Relaxed structures: F-43m ZnS(110) on Immm K2PtS2(001)

4 cells of ZnS(110) on 3 of K2PtS2(001), with [1-10] along [100]; the film is strained by −1.4% and −4.9% in the plane and +2.3% along its normal. The learned potential PET-MAD placed the film on the substrate, for up to three pairs of terminations. DFT then relaxed up to 6 Å on each side of the interface, with the rest of the substrate held and the rest of the film rigid, and the same atoms of each slab alone.

The interface (30 K, 15 Pt, 70 S and 40 Zn atoms), relaxed in r2SCAN+rVV10:
155
Lattice="3.6101 0 0 0 21.1715 0 0 0 56" pbc="T T F"
K 1.807 3.534 6.917
K 1.807 10.591 6.917
K 1.807 17.648 6.917
Pt 1.801 0.002 8.435
S 3.606 1.531 8.44
S 3.606 5.529 8.443
Pt 1.801 7.059 8.435
S 3.606 8.588 8.44
S 3.606 12.586 8.443
Pt 1.801 14.116 8.435
S 3.606 15.645 8.44
S 3.606 19.643 8.443
K 1.799 3.529 10.329
K 1.799 10.586 10.329
K 1.799 17.643 10.329
K 0.001 0 11.324
K 0.001 7.057 11.324
K 0.001 14.115 11.324
S 1.805 1.993 13.144
Pt 0 3.529 13.144
S 1.805 5.064 13.144
S 1.805 9.05 13.144
Pt 0 10.586 13.144
S 1.805 12.121 13.144
S 1.805 16.107 13.144
Pt 0 17.643 13.144
S 1.805 19.178 13.144
K 0 0 14.935
K 0 7.057 14.935
K 0 14.114 14.935
K 1.805 3.529 16.007
K 1.805 10.586 16.007
K 1.805 17.643 16.007
Pt 1.805 0 17.798
S 0 1.536 17.798
S 0 5.522 17.798
Pt 1.805 7.057 17.798
S 0 8.593 17.798
S 0 12.579 17.798
Pt 1.805 14.114 17.798
S 0 15.65 17.798
S 0 19.636 17.798
K 1.805 3.529 19.589
K 1.805 10.586 19.589
K 1.805 17.643 19.589
K 0 0 20.66
K 0 7.057 20.66
K 0 14.114 20.66
S 1.805 1.993 22.451
Pt 0 3.529 22.451
S 1.805 5.064 22.451
S 1.805 9.05 22.451
Pt 0 10.586 22.451
S 1.805 12.121 22.451
S 1.805 16.107 22.451
Pt 0 17.643 22.451
S 1.805 19.178 22.451
K 0.003 7.07 24.321
K 0.003 14.092 24.263
K 0.003 21.167 24.288
K 1.814 3.537 25.274
K 1.816 10.555 25.315
K 1.816 17.653 25.274
S 0.013 1.522 27.094
S 0.012 5.544 27.137
S 0.014 12.558 27.114
Pt 1.819 14.08 27.14
S 0.014 15.599 27.087
Pt 1.817 7.073 27.225
S 0.013 19.642 27.195
Pt 1.818 21.165 27.166
S 0.013 8.6 27.273
K 1.822 17.531 28.618
K 1.819 3.512 28.668
K 1.82 10.694 28.8
S 0.039 6.964 31.214
S 0.034 12.291 31.231
S 0.037 1.82 31.255
S 0.032 17.706 31.312
Zn 1.839 13.505 31.718
Zn 1.845 8.101 31.82
Zn 1.837 18.891 31.875
Zn 1.842 2.885 32.02
Zn 0.036 0.697 33.279
Zn 0.038 5.972 33.282
Zn 0.036 11.197 33.272
S 1.84 15.077 33.347
Zn 0.035 16.497 33.286
S 1.842 9.773 33.356
S 1.841 20.46 33.447
S 1.843 4.559 33.479
S 0.037 1.861 35.304
S 0.038 7.16 35.301
Zn 1.843 8.565 35.337
S 0.037 12.428 35.271
Zn 1.842 13.842 35.331
S 0.037 17.724 35.277
Zn 1.843 3.261 35.375
Zn 1.842 19.137 35.355
Zn 0.038 0.633 37.261
S 1.842 4.529 37.26
Zn 0.038 5.926 37.261
S 1.842 9.822 37.26
Zn 0.038 11.219 37.261
S 1.842 15.114 37.26
Zn 0.038 16.511 37.261
S 1.842 20.407 37.26
S 0.037 1.882 39.202
Zn 1.843 3.279 39.202
S 0.037 7.175 39.202
Zn 1.843 8.572 39.202
S 0.037 12.468 39.202
Zn 1.843 13.865 39.202
S 0.037 17.761 39.202
Zn 1.843 19.158 39.202
Zn 0.038 0.633 41.144
S 1.842 4.529 41.144
Zn 0.038 5.926 41.144
S 1.842 9.822 41.144
Zn 0.038 11.219 41.144
S 1.842 15.114 41.144
Zn 0.038 16.511 41.144
S 1.842 20.407 41.144
S 0.037 1.882 43.085
Zn 1.843 3.279 43.086
S 0.037 7.175 43.085
Zn 1.843 8.572 43.086
S 0.037 12.468 43.085
Zn 1.843 13.865 43.086
S 0.037 17.761 43.085
Zn 1.843 19.158 43.086
Zn 0.037 0.618 44.992
Zn 0.037 5.91 44.992
Zn 0.037 11.203 44.992
Zn 0.037 16.496 44.992
S 1.842 4.505 45.052
S 1.842 9.798 45.052
S 1.842 15.091 45.052
S 1.842 20.384 45.052
S 0.035 1.89 46.923
S 0.035 7.183 46.923
S 0.035 12.476 46.923
S 0.035 17.769 46.923
Zn 1.842 3.299 47.065
Zn 1.842 8.592 47.065
Zn 1.842 13.885 47.065
Zn 1.842 19.177 47.065
Zn 0.031 0.254 48.459
Zn 0.031 5.547 48.459
Zn 0.031 10.84 48.459
Zn 0.031 16.133 48.459
S 1.837 4.418 49.071
S 1.837 9.711 49.071
S 1.837 15.004 49.071
S 1.837 20.297 49.071

The strained slab of F-43m ZnS(110) alone (40 S and 40 Zn atoms), relaxed in r2SCAN+rVV10:
80
Lattice="3.6101 0 0 0 21.1715 0 0 0 32" pbc="T T F"
S 0.037 1.766 7.089
S 0.037 7.059 7.089
S 0.038 12.352 7.089
S 0.038 17.645 7.089
Zn 1.842 2.905 7.7
Zn 1.842 8.198 7.7
Zn 1.843 13.491 7.7
Zn 1.842 18.784 7.7
Zn 0.039 0.654 9.103
Zn 0.039 5.947 9.103
Zn 0.039 11.24 9.103
Zn 0.039 16.533 9.103
S 1.844 4.535 9.246
S 1.844 9.828 9.246
S 1.844 15.121 9.246
S 1.844 20.414 9.246
S 0.041 1.855 11.122
S 0.041 7.148 11.122
S 0.041 12.441 11.122
S 0.041 17.734 11.122
Zn 1.846 3.264 11.178
Zn 1.846 8.556 11.178
Zn 1.846 13.849 11.178
Zn 1.846 19.142 11.178
Zn 0.043 0.634 13.089
S 1.847 4.53 13.089
Zn 0.043 5.927 13.089
S 1.847 9.822 13.089
Zn 0.043 11.22 13.089
S 1.847 15.115 13.089
Zn 0.043 16.512 13.089
S 1.847 20.408 13.089
S 0.042 1.883 15.03
Zn 1.848 3.28 15.031
S 0.042 7.176 15.03
Zn 1.848 8.573 15.031
S 0.042 12.469 15.03
Zn 1.848 13.866 15.031
S 0.042 17.762 15.03
Zn 1.848 19.159 15.031
Zn 0.043 0.634 16.973
S 1.847 4.53 16.972
Zn 0.043 5.927 16.973
S 1.847 9.822 16.972
Zn 0.043 11.22 16.973
S 1.847 15.115 16.972
Zn 0.043 16.512 16.973
S 1.847 20.408 16.972
S 0.042 1.883 18.914
Zn 1.848 3.28 18.914
S 0.042 7.176 18.914
Zn 1.848 8.573 18.914
S 0.042 12.469 18.914
Zn 1.848 13.866 18.914
S 0.042 17.762 18.914
Zn 1.848 19.159 18.914
Zn 0.042 0.619 20.82
Zn 0.042 5.912 20.82
Zn 0.042 11.204 20.82
Zn 0.042 16.497 20.82
S 1.847 4.506 20.881
S 1.847 9.799 20.881
S 1.847 15.092 20.881
S 1.847 20.384 20.881
S 0.04 1.891 22.752
S 0.04 7.184 22.752
S 0.04 12.477 22.752
S 0.04 17.77 22.752
Zn 1.846 3.3 22.894
Zn 1.846 8.593 22.894
Zn 1.846 13.886 22.894
Zn 1.846 19.178 22.894
Zn 0.036 0.255 24.288
Zn 0.036 5.548 24.288
Zn 0.036 10.841 24.288
Zn 0.036 16.134 24.288
S 1.842 4.419 24.899
S 1.842 9.712 24.899
S 1.842 15.005 24.899
S 1.842 20.298 24.899
